Relaxed structures from a DFT study of the etch step (*N)2(*NH)SiF + HF(g) → (*N)2SiF2···*NH2 (HF adding across the Si-N back bond (to *NH); biaxially strained by +2%) on β-Si3N4(0001) with 6.0 NH2 and 6.0 NH per nm²

They can include metastable forms, forms that only their symmetry keeps from distorting, and reference structures, such as a clean host or a free molecule. Many lattices were held, and may come from another functional. Learned potentials proposed many of the starting structures, and made any amorphous part.

A slab (2 F, 44 H, 68 N and 45 Si atoms), relaxed in r2SCAN+rVV10 with the first 60 atoms held:
159
Lattice="13.4213 0 0 -6.7106 11.6232 0 0 0 25" pbc="T T F"
H 11.125 0.996 6
H 6.996 1.388 6
H 2.011 1.49 6
H 4.414 4.87 6
H 0.285 5.262 6
H 8.721 5.365 6
H -2.296 8.745 6
H 6.996 9.137 6
H 2.011 9.239 6
H 4.637 1.903 6.36
H -0.671 2.781 6.36
H 9.454 3.065 6.359
H -2.073 5.777 6.36
H 6.04 6.655 6.36
H 2.743 6.939 6.359
H 4.637 9.652 6.36
H -0.671 10.53 6.36
H -3.967 10.814 6.359
N 8.947 0 7.197
Si 10.696 0.217 7.197
Si 7.885 1.406 7.197
Si 1.55 2.252 7.197
N -0.208 2.44 7.197
N 4.701 2.475 7.197
N 8.927 2.834 7.197
N 2.237 3.874 7.197
Si 3.986 4.091 7.197
Si 1.175 5.28 7.197
Si 8.261 6.126 7.197
N -2.009 6.349 7.197
N 6.503 6.314 7.197
N 2.217 6.708 7.197
N -4.474 7.749 7.197
Si -2.725 7.966 7.197
Si 7.885 9.155 7.197
Si 1.55 10 7.197
N -0.208 10.189 7.197
N 4.701 10.223 7.197
N -4.494 10.583 7.197
N 4.474 0 8.649
N 11.204 1.04 8.649
N 2.009 1.399 8.649
N 6.918 1.434 8.649
Si 5.16 1.623 8.649
Si -1.175 2.468 8.649
Si 9.436 3.658 8.649
N -2.237 3.874 8.649
N 4.494 4.915 8.649
N 0.207 5.309 8.649
N 8.72 5.274 8.649
Si -1.55 5.497 8.649
Si 5.536 6.343 8.649
Si 2.725 7.532 8.649
N 4.474 7.749 8.649
N -2.217 8.789 8.649
N 2.009 9.149 8.649
N 6.918 9.183 8.649
Si 5.16 9.372 8.649
Si -1.175 10.217 8.649
Si -3.986 11.406 8.649
Si 10.705 0.188 10.089
Si 7.913 1.406 10.08
Si 1.541 2.248 10.127
N -0.221 2.455 10.092
N 4.713 2.473 10.078
N 8.933 2.84 10.082
N 2.234 3.864 10.121
Si 3.981 4.072 10.088
Si 1.193 5.282 10.085
Si 8.231 6.143 10.083
N 6.481 6.306 10.09
N -2.001 6.354 10.075
N 2.215 6.715 10.082
N 8.944 7.748 10.104
Si -2.731 7.955 10.088
Si 7.904 9.163 10.085
Si 1.531 10.004 10.09
N -0.216 10.188 10.084
N 4.715 10.213 10.088
N -4.475 10.582 10.092
N 2.25 11.616 10.118
N 11.227 1.033 11.544
N 6.948 1.426 11.519
Si 5.209 1.623 11.523
Si -1.263 2.504 11.474
Si 9.407 3.704 11.526
N 4.45 4.914 11.533
N 0.206 5.29 11.526
N 8.686 5.284 11.525
Si -1.536 5.513 11.525
Si 5.496 6.316 11.546
Si 2.727 7.545 11.538
N -2.225 8.792 11.526
N 1.998 9.14 11.533
N 6.925 9.165 11.521
Si 5.19 9.34 11.534
Si -1.202 10.213 11.538
Si -3.967 11.421 11.549
N 4.49 0.021 11.618
N 1.964 1.373 11.583
N 11.148 3.91 11.596
N 4.469 7.742 11.634
N 4.757 2.569 12.868
N -0.26 2.656 12.941
N 8.924 2.767 12.881
N 6.547 6.333 12.907
N -2.069 6.405 12.882
N 2.229 6.599 12.887
N -0.139 10.235 12.89
N 4.649 10.245 12.889
N -4.456 10.485 12.895
Si 10.676 0.189 12.977
Si 7.906 1.38 12.966
Si 3.912 4.06 12.969
Si 1.205 5.222 12.96
Si 8.261 6.158 12.969
Si -2.762 7.982 12.987
Si 7.906 9.134 12.964
Si 1.566 10.02 12.971
N 8.957 0.002 13.116
N 2.174 3.783 13.133
N 8.938 7.749 13.083
Si 1.567 2.078 13.15
H -0.388 3.605 13.332
H 4.445 1.948 13.607
H -0.797 2.098 13.624
H -2.458 5.788 13.595
H 2.98 6.534 13.578
H 6.22 7.007 13.6
H 4.233 9.627 13.588
H -0.478 10.884 13.6
H 9.556 2.905 13.662
H -4.439 11.022 13.756
F 0.721 0.863 14.008
F 2.789 1.602 14.201
N 0.147 5.182 14.327
N 11.243 0.999 14.406
N 6.925 1.326 14.383
N 4.324 4.985 14.372
N 8.836 5.327 14.373
H -0.502 5.949 14.446
N 6.917 9.087 14.373
N 2.135 9.172 14.359
H 6.287 2.093 14.544
H 5.305 5.21 14.487
H 1.852 8.203 14.451
N -2.237 8.658 14.476
H -1.25 8.895 14.486
H 6.26 9.847 14.491
H 8.391 4.449 14.605
H 12.101 0.637 14.808
H -2.757 9.467 14.795
H 10.562 1.161 15.135
H 7.38 1.034 15.237
H 3.918 4.653 15.237
H 0.557 4.893 15.205
H 8.939 5.91 15.194
H 7.416 8.899 15.233
H 2.063 9.659 15.243

A slab (2 F, 44 H, 68 N and 45 Si atoms), relaxed in r2SCAN+rVV10 with the first 60 atoms held:
159
Lattice="13.4213 0 0 -6.7106 11.6232 0 0 0 25" pbc="T T F"
H 11.125 0.996 6
H 6.996 1.388 6
H 2.011 1.49 6
H 4.414 4.87 6
H 0.285 5.262 6
H 8.721 5.365 6
H -2.296 8.745 6
H 6.996 9.137 6
H 2.011 9.239 6
H 4.637 1.903 6.36
H -0.671 2.781 6.36
H 9.454 3.065 6.359
H -2.073 5.777 6.36
H 6.04 6.655 6.36
H 2.743 6.939 6.359
H 4.637 9.652 6.36
H -0.671 10.53 6.36
H -3.967 10.814 6.359
N 8.947 0 7.197
Si 10.696 0.217 7.197
Si 7.885 1.406 7.197
Si 1.55 2.252 7.197
N -0.208 2.44 7.197
N 4.701 2.475 7.197
N 8.927 2.834 7.197
N 2.237 3.874 7.197
Si 3.986 4.091 7.197
Si 1.175 5.28 7.197
Si 8.261 6.126 7.197
N -2.009 6.349 7.197
N 6.503 6.314 7.197
N 2.217 6.708 7.197
N -4.474 7.749 7.197
Si -2.725 7.966 7.197
Si 7.885 9.155 7.197
Si 1.55 10 7.197
N -0.208 10.189 7.197
N 4.701 10.223 7.197
N -4.494 10.583 7.197
N 4.474 0 8.649
N 11.204 1.04 8.649
N 2.009 1.399 8.649
N 6.918 1.434 8.649
Si 5.16 1.623 8.649
Si -1.175 2.468 8.649
Si 9.436 3.658 8.649
N -2.237 3.874 8.649
N 4.494 4.915 8.649
N 0.207 5.309 8.649
N 8.72 5.274 8.649
Si -1.55 5.497 8.649
Si 5.536 6.343 8.649
Si 2.725 7.532 8.649
N 4.474 7.749 8.649
N -2.217 8.789 8.649
N 2.009 9.149 8.649
N 6.918 9.183 8.649
Si 5.16 9.372 8.649
Si -1.175 10.217 8.649
Si -3.986 11.406 8.649
N 8.947 0 10.117
Si 10.696 0.194 10.089
Si 7.905 1.417 10.088
Si 1.532 2.269 10.072
N -0.218 2.438 10.09
N 4.705 2.465 10.087
N 8.935 2.844 10.086
N 2.236 3.879 10.115
Si 3.987 4.072 10.088
Si 1.192 5.298 10.088
Si 8.242 6.136 10.089
N -2.002 6.338 10.086
N 6.491 6.312 10.085
N 2.223 6.721 10.086
N -4.473 7.747 10.115
Si -2.724 7.943 10.089
Si 7.903 9.163 10.089
Si 1.53 10.011 10.089
N -0.22 10.19 10.085
N 4.707 10.213 10.085
N -4.491 10.594 10.086
N 11.206 1.028 11.533
N 2.017 1.413 11.511
N 6.923 1.446 11.529
Si 5.181 1.604 11.535
Si -1.201 2.447 11.545
Si 9.441 3.683 11.54
N 4.499 4.905 11.532
N 0.214 5.319 11.532
N 8.71 5.274 11.531
Si -1.531 5.483 11.543
Si 5.514 6.336 11.541
Si 2.729 7.562 11.54
N -2.213 8.78 11.529
N 1.995 9.149 11.53
N 6.925 9.187 11.528
Si 5.184 9.359 11.541
Si -1.2 10.205 11.54
Si -3.985 11.427 11.54
N 4.472 0 11.637
N -2.23 3.87 11.642
N 4.474 7.75 11.634
Si 1.561 2.316 12.896
N -0.137 2.449 12.91
N 4.628 2.511 12.889
N 8.934 2.76 12.895
N -2.077 6.387 12.895
N 6.565 6.358 12.898
N 2.221 6.637 12.896
N -0.146 10.23 12.894
N 4.641 10.264 12.892
N -4.519 10.533 12.897
Si 10.667 0.215 12.979
Si 7.901 1.384 12.968
Si 3.962 4.098 12.974
Si 1.182 5.269 12.975
Si 8.277 6.155 12.97
Si -2.756 7.972 12.974
Si 7.893 9.14 12.977
Si 1.563 10.024 12.973
N 8.941 0 13.114
N 2.237 3.881 13.109
N -4.476 7.755 13.112
H 9.689 2.692 13.581
H -0.471 3.107 13.616
H -2.506 5.769 13.587
H 2.966 6.586 13.593
H 6.251 7.056 13.578
H 4.27 9.646 13.614
H -3.83 10.549 13.649
H -0.481 10.894 13.593
H 4.385 1.903 13.665
F 2.045 1.48 14.214
N 11.082 1.121 14.386
N 6.893 1.334 14.375
N 4.404 4.993 14.375
N 0.176 5.176 14.368
N 8.848 5.311 14.363
N -2.304 8.876 14.371
N 6.887 9.051 14.377
N 2.123 9.183 14.369
H 6.304 2.142 14.533
H 8.569 4.342 14.456
H 5.376 5.258 14.47
H -0.518 5.902 14.495
H 1.822 8.223 14.484
H -1.32 9.085 14.483
H 6.296 9.857 14.54
H 12.066 1.199 14.616
H 1 0.592 15.142
H 10.577 0.827 15.213
H 7.378 1.082 15.227
H 0.629 4.93 15.237
H 8.759 5.805 15.242
H -2.716 8.57 15.242
H 7.406 8.854 15.225
H 2.083 9.691 15.242
H 4.004 4.69 15.253
F 0.36 0.271 15.752

A slab (2 F, 44 H, 68 N and 45 Si atoms), relaxed in r2SCAN+rVV10 with the first 60 atoms held:
159
Lattice="13.4213 0 0 -6.7106 11.6232 0 0 0 25" pbc="T T F"
H 11.125 0.996 6
H 6.996 1.388 6
H 2.011 1.49 6
H 4.414 4.87 6
H 0.285 5.262 6
H 8.721 5.365 6
H -2.296 8.745 6
H 6.996 9.137 6
H 2.011 9.239 6
H 4.637 1.903 6.36
H -0.671 2.781 6.36
H 9.454 3.065 6.359
H -2.073 5.777 6.36
H 6.04 6.655 6.36
H 2.743 6.939 6.359
H 4.637 9.652 6.36
H -0.671 10.53 6.36
H -3.967 10.814 6.359
N 8.947 0 7.197
Si 10.696 0.217 7.197
Si 7.885 1.406 7.197
Si 1.55 2.252 7.197
N -0.208 2.44 7.197
N 4.701 2.475 7.197
N 8.927 2.834 7.197
N 2.237 3.874 7.197
Si 3.986 4.091 7.197
Si 1.175 5.28 7.197
Si 8.261 6.126 7.197
N -2.009 6.349 7.197
N 6.503 6.314 7.197
N 2.217 6.708 7.197
N -4.474 7.749 7.197
Si -2.725 7.966 7.197
Si 7.885 9.155 7.197
Si 1.55 10 7.197
N -0.208 10.189 7.197
N 4.701 10.223 7.197
N -4.494 10.583 7.197
N 4.474 0 8.649
N 11.204 1.04 8.649
N 2.009 1.399 8.649
N 6.918 1.434 8.649
Si 5.16 1.623 8.649
Si -1.175 2.468 8.649
Si 9.436 3.658 8.649
N -2.237 3.874 8.649
N 4.494 4.915 8.649
N 0.207 5.309 8.649
N 8.72 5.274 8.649
Si -1.55 5.497 8.649
Si 5.536 6.343 8.649
Si 2.725 7.532 8.649
N 4.474 7.749 8.649
N -2.217 8.789 8.649
N 2.009 9.149 8.649
N 6.918 9.183 8.649
Si 5.16 9.372 8.649
Si -1.175 10.217 8.649
Si -3.986 11.406 8.649
N 8.948 0 10.119
Si 10.697 0.193 10.088
Si 7.906 1.418 10.088
Si 1.533 2.269 10.072
N -0.218 2.439 10.088
N 4.704 2.465 10.087
N 8.935 2.845 10.086
N 2.235 3.879 10.11
Si 3.986 4.072 10.088
Si 1.192 5.298 10.088
Si 8.242 6.136 10.089
N -2.003 6.339 10.086
N 6.491 6.313 10.086
N 2.222 6.721 10.086
N -4.473 7.748 10.117
Si -2.724 7.944 10.09
Si 7.902 9.164 10.089
Si 1.53 10.01 10.089
N -0.22 10.19 10.086
N 4.707 10.213 10.085
N -4.49 10.593 10.086
N 11.211 1.027 11.533
N 2.012 1.408 11.513
N 6.925 1.444 11.53
Si 5.182 1.604 11.535
Si -1.202 2.454 11.54
Si 9.44 3.686 11.54
N 4.498 4.905 11.53
N 0.213 5.321 11.532
N 8.71 5.276 11.532
Si -1.531 5.487 11.543
Si 5.514 6.334 11.541
Si 2.728 7.561 11.54
N -2.214 8.781 11.53
N 1.995 9.15 11.531
N 6.923 9.189 11.529
Si 5.182 9.356 11.539
Si -1.201 10.205 11.54
Si -3.983 11.425 11.539
N 4.473 0.001 11.635
N -2.232 3.874 11.64
N 4.473 7.748 11.634
Si 1.555 2.317 12.891
N -0.141 2.468 12.906
N 4.632 2.513 12.888
N 8.935 2.76 12.895
N -2.076 6.389 12.896
N 6.564 6.353 12.899
N 2.219 6.641 12.899
N -0.147 10.232 12.895
N 4.629 10.255 12.893
N -4.516 10.532 12.893
Si 10.666 0.213 12.975
Si 7.901 1.385 12.97
Si 3.962 4.1 12.974
Si 1.184 5.27 12.975
Si 8.275 6.156 12.973
Si -2.756 7.974 12.977
Si 7.895 9.142 12.976
Si 1.561 10.023 12.973
N 8.943 0 13.121
N 2.236 3.88 13.087
N -4.477 7.757 13.117
H 9.687 2.693 13.583
H -0.446 3.177 13.58
H -2.501 5.771 13.591
H 2.966 6.58 13.594
H 6.241 7.035 13.589
H 4.212 9.633 13.588
H -0.484 10.893 13.595
H 4.411 1.908 13.673
H -3.853 10.578 13.664
F 2.023 1.525 14.246
N 11.113 1.129 14.367
N 6.896 1.337 14.379
N 4.375 4.984 14.386
N 0.197 5.151 14.378
N 8.849 5.312 14.365
N -2.302 8.875 14.375
N 6.88 9.065 14.37
N 2.125 9.182 14.369
H 12.095 1.35 14.472
H 6.312 2.148 14.543
H 8.564 4.345 14.458
H 5.346 5.231 14.523
H -0.493 5.871 14.542
H 1.834 8.218 14.476
H -1.316 9.074 14.488
H 6.215 9.822 14.472
H 10.716 0.816 15.243
H 7.383 1.081 15.228
H 3.931 4.67 15.241
H 0.675 4.878 15.229
H 8.762 5.806 15.243
H -2.711 8.56 15.245
H 7.371 8.904 15.241
H 2.06 9.685 15.244
H 2.249 2.6 15.522
F 2.379 3.221 16.216

A slab (2 F, 44 H, 68 N and 45 Si atoms), relaxed in r2SCAN+rVV10 with the first 60 atoms held:
159
Lattice="13.4213 0 0 -6.7106 11.6232 0 0 0 25" pbc="T T F"
H 11.125 0.996 6
H 6.996 1.388 6
H 2.011 1.49 6
H 4.414 4.87 6
H 0.285 5.262 6
H 8.721 5.365 6
H -2.296 8.745 6
H 6.996 9.137 6
H 2.011 9.239 6
H 4.637 1.903 6.36
H -0.671 2.781 6.36
H 9.454 3.065 6.359
H -2.073 5.777 6.36
H 6.04 6.655 6.36
H 2.743 6.939 6.359
H 4.637 9.652 6.36
H -0.671 10.53 6.36
H -3.967 10.814 6.359
N 8.947 0 7.197
Si 10.696 0.217 7.197
Si 7.885 1.406 7.197
Si 1.55 2.252 7.197
N -0.208 2.44 7.197
N 4.701 2.475 7.197
N 8.927 2.834 7.197
N 2.237 3.874 7.197
Si 3.986 4.091 7.197
Si 1.175 5.28 7.197
Si 8.261 6.126 7.197
N -2.009 6.349 7.197
N 6.503 6.314 7.197
N 2.217 6.708 7.197
N -4.474 7.749 7.197
Si -2.725 7.966 7.197
Si 7.885 9.155 7.197
Si 1.55 10 7.197
N -0.208 10.189 7.197
N 4.701 10.223 7.197
N -4.494 10.583 7.197
N 4.474 0 8.649
N 11.204 1.04 8.649
N 2.009 1.399 8.649
N 6.918 1.434 8.649
Si 5.16 1.623 8.649
Si -1.175 2.468 8.649
Si 9.436 3.658 8.649
N -2.237 3.874 8.649
N 4.494 4.915 8.649
N 0.207 5.309 8.649
N 8.72 5.274 8.649
Si -1.55 5.497 8.649
Si 5.536 6.343 8.649
Si 2.725 7.532 8.649
N 4.474 7.749 8.649
N -2.217 8.789 8.649
N 2.009 9.149 8.649
N 6.918 9.183 8.649
Si 5.16 9.372 8.649
Si -1.175 10.217 8.649
Si -3.986 11.406 8.649
N 8.947 0.002 10.112
Si 10.695 0.195 10.092
Si 7.906 1.419 10.085
Si 1.538 2.273 10.067
N -0.217 2.431 10.103
N 4.702 2.471 10.08
N 8.943 2.843 10.087
N 2.236 3.882 10.106
Si 3.987 4.077 10.084
Si 1.194 5.298 10.086
Si 8.244 6.135 10.086
N -2.003 6.334 10.088
N 6.493 6.315 10.083
N 2.222 6.723 10.088
N 8.947 7.745 10.103
Si -2.728 7.943 10.089
Si 7.898 9.156 10.087
Si 1.526 10.013 10.086
N -0.223 10.19 10.086
N 4.707 10.217 10.088
N -4.488 10.588 10.092
N 11.198 1.024 11.55
N 2.046 1.426 11.495
N 6.913 1.449 11.515
Si 5.176 1.611 11.527
Si 9.445 3.681 11.545
N 4.497 4.923 11.52
N 0.215 5.305 11.529
N 8.723 5.275 11.524
Si -1.529 5.479 11.545
Si 5.518 6.349 11.537
Si 2.726 7.569 11.541
N -2.232 8.786 11.526
N 1.988 9.152 11.527
N 6.915 9.162 11.52
Si 5.181 9.368 11.548
Si -1.212 10.202 11.538
Si -3.981 11.429 11.539
N 4.472 0.006 11.631
Si -1.19 2.425 11.566
N 4.47 7.759 11.642
N -2.214 3.856 11.671
Si 1.643 2.33 12.889
N 4.64 2.536 12.877
N 8.905 2.767 12.892
N 6.571 6.349 12.893
N -2.055 6.396 12.891
N 2.204 6.662 12.903
N -0.168 10.213 12.897
N 4.645 10.285 12.905
N -4.568 10.56 12.893
Si 10.619 0.214 12.99
Si 7.875 1.388 12.955
N -0.097 2.341 12.967
Si 3.974 4.122 12.964
Si 1.179 5.287 12.972
Si 8.287 6.16 12.963
Si -2.753 7.969 12.989
Si 7.886 9.135 12.97
Si 1.539 10.017 12.967
N 2.246 3.913 13.084
N -4.477 7.764 13.075
N 2.188 11.618 13.075
H 9.642 2.72 13.598
H -2.45 5.786 13.61
H 2.945 6.614 13.604
H 6.254 7.034 13.582
H 4.309 9.663 13.64
H -0.502 10.874 13.599
H 4.401 1.936 13.659
H -0.421 3.035 13.652
H -4.447 11.042 13.777
H -0.022 0.974 14.044
F 2.234 1.526 14.157
N 10.881 1.132 14.434
N 6.876 1.333 14.369
N 4.403 5.01 14.373
N 0.178 5.149 14.365
N 8.864 5.341 14.362
N 6.905 9.042 14.382
N 2.111 9.201 14.373
H 8.556 4.394 14.529
H 5.376 5.261 14.487
H -0.51 5.873 14.529
H 1.803 8.248 14.514
N -2.254 8.664 14.476
H -1.286 8.964 14.499
H 6.312 2.152 14.557
H 6.367 9.873 14.596
F 0.047 0.369 14.801
H -2.837 9.402 14.848
H 11.76 1.078 14.927
H 10.129 0.982 15.095
H 7.343 1.027 15.212
H 3.986 4.705 15.242
H 0.645 4.883 15.221
H 8.922 5.882 15.213
H 7.412 8.74 15.205
H 2.081 9.728 15.236

A slab (2 F, 44 H, 68 N and 45 Si atoms), relaxed in r2SCAN+rVV10 with the first 60 atoms held:
159
Lattice="13.4213 0 0 -6.7106 11.6232 0 0 0 25" pbc="T T F"
H 11.125 0.996 6
H 6.996 1.388 6
H 2.011 1.49 6
H 4.414 4.87 6
H 0.285 5.262 6
H 8.721 5.365 6
H -2.296 8.745 6
H 6.996 9.137 6
H 2.011 9.239 6
H 4.637 1.903 6.36
H -0.671 2.781 6.36
H 9.454 3.065 6.359
H -2.073 5.777 6.36
H 6.04 6.655 6.36
H 2.743 6.939 6.359
H 4.637 9.652 6.36
H -0.671 10.53 6.36
H -3.967 10.814 6.359
N 8.947 0 7.197
Si 10.696 0.217 7.197
Si 7.885 1.406 7.197
Si 1.55 2.252 7.197
N -0.208 2.44 7.197
N 4.701 2.475 7.197
N 8.927 2.834 7.197
N 2.237 3.874 7.197
Si 3.986 4.091 7.197
Si 1.175 5.28 7.197
Si 8.261 6.126 7.197
N -2.009 6.349 7.197
N 6.503 6.314 7.197
N 2.217 6.708 7.197
N -4.474 7.749 7.197
Si -2.725 7.966 7.197
Si 7.885 9.155 7.197
Si 1.55 10 7.197
N -0.208 10.189 7.197
N 4.701 10.223 7.197
N -4.494 10.583 7.197
N 4.474 0 8.649
N 11.204 1.04 8.649
N 2.009 1.399 8.649
N 6.918 1.434 8.649
Si 5.16 1.623 8.649
Si -1.175 2.468 8.649
Si 9.436 3.658 8.649
N -2.237 3.874 8.649
N 4.494 4.915 8.649
N 0.207 5.309 8.649
N 8.72 5.274 8.649
Si -1.55 5.497 8.649
Si 5.536 6.343 8.649
Si 2.725 7.532 8.649
N 4.474 7.749 8.649
N -2.217 8.789 8.649
N 2.009 9.149 8.649
N 6.918 9.183 8.649
Si 5.16 9.372 8.649
Si -1.175 10.217 8.649
Si -3.986 11.406 8.649
N 8.947 0 10.118
Si 10.697 0.194 10.089
Si 7.905 1.418 10.088
Si 1.533 2.269 10.072
N -0.218 2.438 10.089
N 4.705 2.466 10.086
N 8.935 2.844 10.086
N 2.236 3.879 10.115
Si 3.987 4.072 10.088
Si 1.192 5.298 10.088
Si 8.242 6.136 10.089
N -2.002 6.338 10.086
N 6.491 6.312 10.085
N 2.223 6.721 10.087
N -4.473 7.747 10.115
Si -2.724 7.943 10.089
Si 7.902 9.163 10.089
Si 1.529 10.011 10.089
N -0.221 10.191 10.086
N 4.707 10.213 10.085
N -4.491 10.594 10.086
N 11.206 1.028 11.532
N 2.017 1.412 11.511
N 6.923 1.446 11.529
Si 5.18 1.604 11.535
Si -1.201 2.448 11.544
Si 9.441 3.683 11.541
N 4.499 4.905 11.532
N 0.215 5.319 11.531
N 8.71 5.273 11.531
Si -1.53 5.483 11.543
Si 5.515 6.336 11.541
Si 2.729 7.562 11.54
N -2.214 8.78 11.53
N 1.995 9.149 11.53
N 6.925 9.188 11.528
Si 5.184 9.359 11.541
Si -1.2 10.205 11.54
Si -3.985 11.426 11.54
N 4.471 0 11.637
N -2.23 3.871 11.642
N 4.474 7.75 11.634
Si 1.56 2.316 12.895
N -0.137 2.452 12.91
N 4.626 2.51 12.889
N 8.935 2.759 12.896
N -2.074 6.388 12.895
N 6.565 6.357 12.899
N 2.221 6.638 12.896
N -0.147 10.23 12.895
N 4.64 10.264 12.892
N -4.519 10.533 12.899
Si 10.666 0.216 12.978
Si 7.901 1.384 12.968
Si 3.962 4.098 12.974
Si 1.183 5.27 12.975
Si 8.276 6.154 12.971
Si -2.756 7.971 12.975
Si 7.893 9.139 12.977
Si 1.563 10.024 12.973
N 8.941 0.001 13.113
N 2.237 3.88 13.108
N -4.476 7.755 13.112
H 9.693 2.686 13.579
H -0.468 3.118 13.611
H -2.498 5.769 13.589
H 2.964 6.589 13.594
H 6.251 7.055 13.578
H 4.264 9.645 13.612
H -3.827 10.545 13.648
H -0.478 10.898 13.592
H 4.369 1.899 13.659
F 2.045 1.481 14.214
N 11.083 1.128 14.381
N 6.892 1.336 14.374
N 4.404 4.993 14.374
N 0.177 5.176 14.367
N 8.848 5.313 14.365
N -2.306 8.876 14.372
N 6.886 9.049 14.375
N 2.127 9.185 14.369
H 6.292 2.139 14.515
H 8.576 4.343 14.46
H 5.376 5.256 14.47
H -0.512 5.906 14.497
H 1.824 8.228 14.492
H -1.323 9.093 14.483
H 6.289 9.853 14.533
H 12.068 1.225 14.592
H 0.999 0.589 15.146
H 10.598 0.825 15.217
H 7.384 1.113 15.23
H 0.625 4.918 15.236
H 8.758 5.809 15.242
H -2.718 8.574 15.244
H 7.401 8.857 15.227
H 2.097 9.699 15.24
H 4.003 4.692 15.252
F 0.367 0.264 15.762

A slab (2 F, 44 H, 68 N and 45 Si atoms), relaxed in r2SCAN+rVV10 with the first 60 atoms held:
159
Lattice="13.4213 0 0 -6.7106 11.6232 0 0 0 25" pbc="T T F"
H 11.125 0.996 6
H 6.996 1.388 6
H 2.011 1.49 6
H 4.414 4.87 6
H 0.285 5.262 6
H 8.721 5.365 6
H -2.296 8.745 6
H 6.996 9.137 6
H 2.011 9.239 6
H 4.637 1.903 6.36
H -0.671 2.781 6.36
H 9.454 3.065 6.359
H -2.073 5.777 6.36
H 6.04 6.655 6.36
H 2.743 6.939 6.359
H 4.637 9.652 6.36
H -0.671 10.53 6.36
H -3.967 10.814 6.359
N 8.947 0 7.197
Si 10.696 0.217 7.197
Si 7.885 1.406 7.197
Si 1.55 2.252 7.197
N -0.208 2.44 7.197
N 4.701 2.475 7.197
N 8.927 2.834 7.197
N 2.237 3.874 7.197
Si 3.986 4.091 7.197
Si 1.175 5.28 7.197
Si 8.261 6.126 7.197
N -2.009 6.349 7.197
N 6.503 6.314 7.197
N 2.217 6.708 7.197
N -4.474 7.749 7.197
Si -2.725 7.966 7.197
Si 7.885 9.155 7.197
Si 1.55 10 7.197
N -0.208 10.189 7.197
N 4.701 10.223 7.197
N -4.494 10.583 7.197
N 4.474 0 8.649
N 11.204 1.04 8.649
N 2.009 1.399 8.649
N 6.918 1.434 8.649
Si 5.16 1.623 8.649
Si -1.175 2.468 8.649
Si 9.436 3.658 8.649
N -2.237 3.874 8.649
N 4.494 4.915 8.649
N 0.207 5.309 8.649
N 8.72 5.274 8.649
Si -1.55 5.497 8.649
Si 5.536 6.343 8.649
Si 2.725 7.532 8.649
N 4.474 7.749 8.649
N -2.217 8.789 8.649
N 2.009 9.149 8.649
N 6.918 9.183 8.649
Si 5.16 9.372 8.649
Si -1.175 10.217 8.649
Si -3.986 11.406 8.649
Si 10.693 0.184 10.078
Si 7.909 1.402 10.08
Si 1.54 2.248 10.13
N -0.219 2.449 10.078
N 4.715 2.471 10.084
N 8.941 2.834 10.088
N 2.241 3.866 10.111
Si 3.984 4.071 10.084
Si 1.201 5.277 10.082
Si 8.242 6.145 10.084
N -1.992 6.348 10.085
N 6.493 6.318 10.083
N 2.216 6.715 10.084
N -4.472 7.752 10.108
Si -2.725 7.952 10.091
Si 7.906 9.171 10.087
Si 1.523 10.003 10.088
N -0.224 10.188 10.089
N 4.711 10.212 10.088
N -4.488 10.601 10.101
N 2.241 11.611 10.106
N 11.201 1.029 11.526
N 6.943 1.404 11.516
Si 5.206 1.62 11.531
Si -1.245 2.47 11.464
Si 9.43 3.696 11.529
N 4.483 4.93 11.511
N 0.226 5.266 11.529
N 8.711 5.284 11.526
Si -1.514 5.492 11.53
Si 5.51 6.336 11.532
Si 2.72 7.547 11.54
N -2.222 8.787 11.533
N 1.99 9.141 11.53
N 6.917 9.158 11.521
Si 5.183 9.348 11.538
Si -1.215 10.218 11.542
N 4.472 0.022 11.637
N 1.955 1.411 11.598
N -2.243 3.89 11.611
N 4.466 7.749 11.64
Si -3.998 11.459 11.567
N -0.209 2.465 12.898
N 4.802 2.595 12.882
N 8.924 2.767 12.88
N 6.56 6.336 12.894
N -2.047 6.396 12.882
N 2.211 6.621 12.899
N -0.155 10.229 12.9
N 4.643 10.25 12.905
N -4.545 10.507 12.891
Si 10.656 0.195 12.96
Si 7.904 1.384 12.963
Si 3.991 4.104 12.958
Si 1.222 5.215 12.965
Si 8.268 6.155 12.965
Si -2.75 7.967 12.986
Si 7.891 9.113 12.965
Si 1.551 10.019 12.964
N 2.276 3.837 13.107
N -4.471 7.743 13.091
N 2.231 11.62 13.088
Si 1.669 2.207 13.222
H -0.388 3.339 13.426
H -0.675 1.782 13.541
H 4.498 1.982 13.632
H -2.338 5.785 13.641
H 2.967 6.561 13.587
H 6.238 7.013 13.589
H 4.177 9.623 13.567
H -0.484 10.893 13.601
H 9.217 3.193 13.752
H -4.242 10.894 13.774
F 2.846 1.231 13.905
N 0.18 5.077 14.331
N 11.319 0.977 14.362
N 6.953 1.342 14.4
N 4.379 5.026 14.367
N 8.773 5.311 14.403
N 6.894 9.022 14.37
N 2.138 9.188 14.358
H 5.348 5.269 14.52
H 1.85 8.223 14.465
N -2.236 8.642 14.48
H -1.273 8.96 14.486
H 6.195 9.742 14.487
H 6.321 2.109 14.582
H -0.43 5.847 14.567
H 10.813 1.734 14.801
F 1.055 2.193 14.804
H 8.116 4.628 14.762
H -2.82 9.354 14.894
H 11.727 0.38 15.068
H 0.568 4.621 15.147
H 7.424 1.032 15.239
H 3.924 4.725 15.219
H 9.043 5.936 15.154
H 7.367 8.813 15.238
H 2.068 9.69 15.233
